Relaxed structures: C2/m CuAl(001) on I41/amd YSi2(001)

2 cells of CuAl(001) on 3 of YSi2(001), with [010] along [010]; the film is strained by −0.6% and −2.7% in the plane and +1.3% along its normal. The learned potential PET-MAD placed the film on the substrate, for up to three pairs of terminations. DFT then relaxed up to 6 Å on each side of the interface, with the rest of the substrate held and the rest of the film rigid, and the same atoms of each slab alone.

The interface (30 Al, 30 Cu, 24 Si and 12 Y atoms), relaxed in r2SCAN+rVV10:
96
Lattice="3.9527 0 0 0 11.8582 0 0 0 43.2" pbc="T T F"
Si 1.979 3.947 6.717
Si 1.979 7.899 6.717
Si 1.979 11.852 6.717
Y 0.004 1.974 7.813
Y 0.004 5.926 7.813
Y 0.004 9.879 7.813
Si 1.98 3.949 9.005
Si 1.98 7.902 9.005
Si 1.98 11.854 9.005
Si 1.98 1.973 10.254
Si 1.98 5.926 10.254
Si 1.98 9.879 10.254
Y 0 3.952 11.445
Y 0 7.904 11.445
Y 0 11.857 11.445
Si 1.976 1.976 12.563
Si 1.976 5.929 12.563
Si 1.976 9.882 12.563
Si 0 1.976 13.815
Si 0 5.929 13.815
Si 0 9.882 13.815
Y 1.975 0.008 15.012
Y 1.975 3.957 14.977
Y 1.975 7.893 15.032
Si 3.951 2.009 16.182
Si 3.951 5.907 16.195
Si 3.951 9.879 16.224
Si 3.951 0.029 17.395
Si 3.951 3.956 17.425
Si 3.951 7.879 17.423
Y 1.974 2.005 18.491
Y 1.974 5.899 18.504
Y 1.974 9.878 18.588
Si 3.95 11.747 19.745
Si 3.95 3.946 19.803
Si 3.95 8.045 19.779
Cu 1.974 0.137 20.924
Cu 3.951 5.977 20.905
Cu 3.95 1.926 20.95
Cu 1.974 7.772 20.967
Al 1.974 9.823 22.225
Al 3.951 3.866 22.399
Al 1.974 5.842 22.412
Al 3.95 11.842 22.46
Al 1.974 1.967 22.668
Al 3.95 7.871 22.689
Cu 3.951 9.958 23.925
Cu 1.974 4.033 23.968
Cu 3.95 5.696 24.018
Cu 1.974 11.601 23.989
Al 3.95 0.445 25.328
Cu 1.974 1.898 25.304
Al 3.951 3.353 25.311
Al 1.974 6.389 25.331
Cu 3.951 7.843 25.312
Al 1.974 9.303 25.26
Cu 1.975 4.106 26.598
Cu 3.951 10.035 26.598
Cu 3.95 5.703 26.691
Cu 1.974 11.632 26.691
Al 1.974 1.868 27.917
Al 3.951 7.798 27.917
Al 3.951 3.845 28.159
Al 1.974 9.774 28.159
Al 1.972 5.818 28.402
Al 3.949 11.747 28.402
Cu 3.952 1.985 29.625
Cu 1.975 7.914 29.625
Cu 1.974 3.582 29.72
Cu 3.951 9.511 29.72
Al 1.975 1.286 30.979
Al 3.95 4.352 31.02
Cu 1.975 5.783 31
Al 3.951 7.215 30.979
Al 1.974 10.281 31.02
Cu 3.951 11.712 31
Cu 3.951 2.044 32.283
Cu 1.973 3.643 32.337
Cu 1.975 7.973 32.283
Cu 3.949 9.572 32.337
Al 1.973 5.737 33.554
Al 3.95 11.666 33.554
Al 1.975 1.774 33.808
Al 3.952 7.704 33.808
Al 3.95 3.764 34.062
Al 1.974 9.693 34.062
Cu 3.95 5.867 35.329
Cu 1.973 11.796 35.329
Cu 3.95 1.491 35.402
Cu 1.974 7.42 35.402
Al 1.972 5.08 36.471
Al 3.949 11.009 36.471
Al 1.973 2.264 36.593
Cu 3.948 3.681 36.577
Al 3.95 8.193 36.593
Cu 1.972 9.61 36.577

The strained slab of C2/m CuAl(001) alone (30 Al and 30 Cu atoms), relaxed in r2SCAN+rVV10:
60
Lattice="3.9527 0 0 0 11.8582 0 0 0 28.8" pbc="T T F"
Cu 1.974 0.212 6.652
Cu 3.951 1.801 6.714
Cu 3.95 6.141 6.652
Cu 1.974 7.73 6.714
Al 3.951 3.917 7.824
Al 1.974 9.846 7.824
Al 1.974 5.725 7.909
Al 3.951 11.654 7.909
Al 1.974 2.029 8.24
Al 3.951 7.958 8.24
Cu 1.975 4.061 9.574
Cu 3.951 5.705 9.582
Cu 3.951 9.99 9.574
Cu 1.974 11.634 9.582
Al 3.951 3.358 10.825
Al 1.975 9.287 10.825
Al 3.951 0.468 10.883
Cu 1.975 1.911 10.887
Al 1.974 6.397 10.883
Cu 3.951 7.84 10.887
Cu 1.976 4.104 12.152
Cu 3.951 5.7 12.246
Cu 3.952 10.033 12.152
Cu 1.974 11.629 12.246
Al 1.975 1.866 13.472
Al 3.951 7.795 13.472
Al 3.952 3.843 13.714
Al 1.975 9.772 13.714
Al 1.973 5.815 13.957
Al 3.949 11.745 13.957
Cu 3.952 1.982 15.18
Cu 1.976 7.911 15.18
Cu 1.975 3.579 15.275
Cu 3.952 9.509 15.275
Al 1.976 1.283 16.534
Al 3.952 7.212 16.534
Al 3.951 4.35 16.575
Cu 1.976 5.78 16.555
Al 1.975 10.279 16.575
Cu 3.952 11.709 16.555
Cu 3.952 2.041 17.837
Cu 1.975 7.97 17.837
Cu 1.974 3.64 17.892
Cu 3.95 9.569 17.892
Al 1.974 5.734 19.109
Al 3.95 11.663 19.109
Al 1.976 1.772 19.363
Al 0 7.701 19.363
Al 3.95 3.761 19.617
Al 1.974 9.69 19.617
Cu 3.95 5.864 20.884
Cu 1.974 11.793 20.884
Cu 3.951 1.488 20.957
Cu 1.974 7.417 20.957
Al 1.973 5.077 22.026
Al 3.95 11.006 22.026
Al 1.974 2.261 22.148
Cu 3.949 3.678 22.132
Al 3.95 8.19 22.148
Cu 1.972 9.607 22.132

The interface (30 Al, 30 Cu, 24 Si and 12 Y atoms), relaxed in r2SCAN+rVV10:
96
Lattice="3.9527 0 0 0 11.8582 0 0 0 43.2" pbc="T T F"
Si 1.979 3.947 6.706
Si 1.979 7.899 6.706
Si 1.979 11.852 6.706
Y 0.004 1.974 7.802
Y 0.004 5.926 7.802
Y 0.004 9.879 7.802
Si 1.98 3.949 8.993
Si 1.98 7.902 8.993
Si 1.98 11.854 8.993
Si 1.98 1.973 10.243
Si 1.98 5.926 10.243
Si 1.98 9.879 10.243
Y 0 3.952 11.434
Y 0 7.904 11.434
Y 0 11.857 11.434
Si 1.976 1.976 12.552
Si 1.976 5.929 12.552
Si 1.976 9.882 12.552
Si 0 1.976 13.803
Si 0 5.929 13.803
Si 0 9.882 13.803
Y 1.976 3.968 15.015
Y 1.976 7.912 14.975
Y 1.976 11.839 15.024
Si 3.952 1.974 16.196
Si 3.952 5.992 16.17
Si 3.952 9.826 16.172
Si 3.952 3.998 17.355
Si 3.952 11.816 17.369
Si 3.952 7.908 17.476
Y 1.976 1.973 18.511
Y 1.976 5.958 18.503
Y 1.976 9.859 18.494
Si 3.952 0.139 19.708
Si 3.952 3.814 19.689
Si 3.952 7.901 19.879
Cu 1.976 4.116 20.892
Cu 3.952 5.81 20.89
Cu 3.952 9.99 20.871
Cu 1.976 11.677 20.922
Al 1.976 6.434 22.218
Al 1.976 9.36 22.186
Al 3.952 0.518 22.33
Cu 1.976 1.978 22.301
Al 3.952 3.435 22.296
Cu 3.952 7.905 22.355
Cu 1.976 4.149 23.573
Cu 3.952 5.769 23.625
Cu 3.952 10.078 23.56
Cu 1.976 11.7 23.63
Al 1.976 1.916 24.885
Al 0 7.841 24.897
Al 3.952 3.917 25.118
Al 1.976 9.821 25.089
Al 1.976 5.907 25.338
Al 0 11.824 25.347
Cu 0 2.056 26.585
Cu 1.976 7.985 26.585
Cu 1.976 3.653 26.681
Cu 3.952 9.582 26.681
Al 1.976 1.356 27.94
Al 0 7.285 27.94
Al 3.952 4.423 27.98
Cu 1.976 5.854 27.96
Al 1.975 10.352 27.98
Cu 0 11.783 27.96
Cu 0 2.126 29.239
Cu 1.976 8.055 29.239
Cu 1.975 3.723 29.333
Cu 3.951 9.652 29.333
Al 1.976 5.817 30.559
Al 3.952 11.746 30.559
Al 1.976 1.865 30.801
Al 3.952 7.794 30.801
Al 3.95 3.838 31.044
Al 1.973 9.767 31.044
Cu 1.976 0 32.262
Cu 3.951 1.604 32.32
Cu 3.952 5.929 32.262
Cu 1.975 7.533 32.32
Cu 3.95 3.783 33.581
Al 1.975 5.229 33.624
Cu 1.974 9.712 33.581
Al 3.952 11.158 33.624
Al 1.976 2.344 33.656
Al 3.952 8.273 33.656
Cu 1.976 0.03 34.93
Cu 3.952 5.959 34.93
Cu 3.952 1.629 34.975
Cu 1.975 7.558 34.975
Al 3.947 3.8 36.15
Al 1.971 9.729 36.15
Al 1.972 1.883 36.607
Al 1.975 5.681 36.606
Al 3.949 7.812 36.607
Al 3.951 11.61 36.606

The strained slab of C2/m CuAl(001) alone (30 Al and 30 Cu atoms), relaxed in r2SCAN+rVV10:
60
Lattice="3.9527 0 0 0 11.8582 0 0 0 28.8" pbc="T T F"
Cu 1.978 4.282 6.594
Cu 0.001 5.665 6.624
Cu 0.001 10.211 6.594
Cu 1.978 11.595 6.624
Al 0.001 3.418 7.712
Al 1.978 9.348 7.712
Al 0.001 0.562 7.752
Al 1.978 6.491 7.752
Cu 1.978 1.997 7.914
Cu 0.001 7.926 7.914
Cu 1.978 4.158 9.161
Cu 0.001 5.786 9.22
Cu 0.002 10.087 9.161
Cu 1.978 11.715 9.22
Al 1.978 1.916 10.455
Al 0.002 7.845 10.455
Al 0.002 3.869 10.622
Al 1.978 9.798 10.622
Al 1.978 5.913 10.884
Al 0.002 11.842 10.884
Cu 0.002 2.047 12.132
Cu 1.979 7.976 12.132
Cu 1.978 3.644 12.227
Cu 0.002 9.573 12.227
Al 1.978 1.347 13.486
Al 0.001 4.414 13.527
Cu 1.979 5.845 13.507
Al 0.002 7.276 13.486
Al 1.978 10.343 13.527
Cu 0.002 11.774 13.507
Cu 0.002 2.117 14.786
Cu 1.978 8.046 14.786
Cu 1.977 3.714 14.88
Cu 0.001 9.643 14.88
Al 1.978 5.808 16.106
Al 0.002 11.737 16.106
Al 1.978 1.856 16.347
Al 0.002 7.785 16.347
Al 3.952 3.829 16.591
Al 1.976 9.758 16.591
Cu 0.002 5.92 17.809
Cu 1.978 11.85 17.809
Cu 0.001 1.595 17.866
Cu 1.977 7.524 17.866
Cu 0 3.774 19.127
Cu 1.976 9.703 19.127
Al 1.978 2.335 19.203
Al 1.978 5.22 19.17
Al 0.002 8.264 19.203
Al 0.001 11.149 19.17
Cu 1.978 0.021 20.476
Cu 0.001 1.62 20.521
Cu 0.002 5.95 20.476
Cu 1.978 7.549 20.521
Al 3.95 3.791 21.697
Al 1.973 9.72 21.697
Al 1.975 1.874 22.154
Al 1.977 5.672 22.153
Al 3.951 7.803 22.154
Al 0.001 11.601 22.153

The interface (30 Al, 30 Cu, 24 Si and 12 Y atoms), relaxed in r2SCAN+rVV10:
96
Lattice="3.9527 0 0 0 11.8582 0 0 0 43.2" pbc="T T F"
Si 1.979 3.947 6.525
Si 1.979 7.899 6.525
Si 1.979 11.852 6.525
Y 0.004 1.974 7.62
Y 0.004 5.926 7.62
Y 0.004 9.879 7.62
Si 1.98 3.949 8.812
Si 1.98 7.902 8.812
Si 1.98 11.854 8.812
Si 1.98 1.973 10.061
Si 1.98 5.926 10.061
Si 1.98 9.879 10.061
Y 0 3.952 11.253
Y 0 7.904 11.253
Y 0 11.857 11.253
Si 1.976 1.976 12.37
Si 1.976 5.929 12.37
Si 1.976 9.882 12.37
Si 0 1.976 13.622
Si 0 5.929 13.622
Si 0 9.882 13.622
Y 1.98 0.019 14.834
Y 1.979 3.947 14.802
Y 1.98 7.89 14.837
Si 0.005 1.981 16.013
Si 0.005 5.917 16.008
Si 0.006 9.886 16.015
Si 0.006 3.949 17.212
Si 0.007 7.903 17.207
Si 0.007 11.855 17.225
Y 1.984 1.975 18.373
Y 1.984 5.92 18.396
Y 1.985 9.873 18.398
Si 0.01 3.943 19.582
Si 0.01 7.933 19.592
Si 0.01 11.836 19.627
Cu 1.987 3.929 21.04
Al 0.012 5.827 21.118
Cu 0.011 9.86 21.101
Al 0.011 2.095 21.168
Al 1.988 8.258 21.237
Al 1.988 11.474 21.23
Cu 1.988 6.084 22.537
Cu 0.012 0.108 22.644
Cu 1.988 1.806 22.593
Cu 0.012 7.775 22.679
Al 1.989 3.888 23.776
Al 0.012 9.811 23.869
Al 0.012 5.843 24.064
Al 1.988 11.808 24.116
Al 0.012 1.955 24.3
Al 1.989 7.856 24.335
Cu 0.013 3.997 25.538
Cu 1.989 5.616 25.619
Cu 1.989 9.929 25.562
Cu 0.012 11.563 25.631
Al 1.988 0.447 26.943
Cu 0.013 1.877 26.923
Al 1.989 3.309 26.903
Al 0.012 6.376 26.943
Cu 1.989 7.806 26.923
Al 0.013 9.238 26.903
Cu 0.013 4.079 28.202
Cu 1.989 10.008 28.202
Cu 1.988 5.675 28.296
Cu 0.012 11.604 28.296
Al 0.012 1.841 29.522
Al 1.989 7.77 29.522
Al 1.989 3.818 29.764
Al 0.013 9.747 29.764
Al 0.01 5.791 30.007
Al 1.986 11.72 30.007
Cu 1.99 1.958 31.23
Cu 0.013 7.887 31.23
Cu 0.013 3.555 31.325
Cu 1.989 9.484 31.325
Al 0.013 1.25 32.572
Al 1.989 4.317 32.625
Cu 0.011 5.75 32.584
Al 1.989 7.179 32.572
Al 0.012 10.246 32.625
Cu 1.988 11.679 32.584
Cu 1.988 1.984 33.869
Cu 0.011 3.596 33.894
Cu 0.012 7.913 33.869
Cu 1.987 9.525 33.894
Al 0.008 5.658 35.194
Al 1.985 11.587 35.194
Al 0.012 1.881 35.52
Al 1.988 7.81 35.52
Al 1.985 3.743 35.639
Al 0.009 9.672 35.639
Cu 1.988 1.527 36.827
Cu 1.986 5.833 36.758
Cu 0.012 7.456 36.827
Cu 0.01 11.762 36.758

The strained slab of C2/m CuAl(001) alone (30 Al and 30 Cu atoms), relaxed in r2SCAN+rVV10:
60
Lattice="3.9527 0 0 0 11.8582 0 0 0 28.8" pbc="T T F"
Al 0.018 5.39 6.64
Al 1.994 11.32 6.64
Cu 1.994 3.98 6.684
Cu 0.018 9.909 6.684
Al 0.018 2.593 6.787
Al 1.994 8.522 6.786
Cu 0.018 0.234 7.8
Cu 1.994 6.163 7.799
Cu 1.994 1.795 7.888
Cu 0.018 7.724 7.888
Al 1.994 3.885 9.17
Al 0.018 9.814 9.17
Al 0.018 5.87 9.407
Al 1.995 11.799 9.407
Al 0.018 1.911 9.671
Al 1.994 7.84 9.671
Cu 0.019 3.998 10.889
Cu 1.995 9.927 10.89
Cu 1.995 5.617 10.959
Cu 0.019 11.546 10.959
Cu 0.02 1.873 12.248
Al 1.996 3.304 12.227
Cu 1.996 7.802 12.248
Al 0.02 9.233 12.227
Al 1.995 0.442 12.268
Al 0.019 6.371 12.268
Cu 0.02 4.074 13.527
Cu 1.996 10.003 13.527
Cu 1.995 5.671 13.621
Cu 0.018 11.6 13.621
Al 0.019 1.836 14.847
Al 1.995 7.765 14.847
Al 1.996 3.813 15.088
Al 0.019 9.742 15.088
Al 0.017 5.786 15.332
Al 1.993 11.715 15.332
Cu 1.996 1.953 16.554
Cu 0.019 3.55 16.65
Cu 0.02 7.882 16.554
Cu 1.996 9.479 16.65
Al 0.02 1.245 17.897
Al 1.996 4.312 17.95
Cu 0.018 5.745 17.909
Al 1.996 7.174 17.897
Al 0.019 10.242 17.95
Cu 1.994 11.674 17.909
Cu 1.995 1.979 19.194
Cu 0.018 3.591 19.218
Cu 0.019 7.908 19.194
Cu 1.994 9.52 19.218
Al 0.015 5.653 20.519
Al 1.991 11.582 20.519
Al 0.019 1.876 20.845
Al 1.995 7.805 20.845
Al 1.992 3.738 20.964
Al 0.016 9.667 20.964
Cu 1.993 5.829 22.082
Cu 0.017 11.758 22.082
Cu 1.995 1.522 22.151
Cu 0.018 7.451 22.151
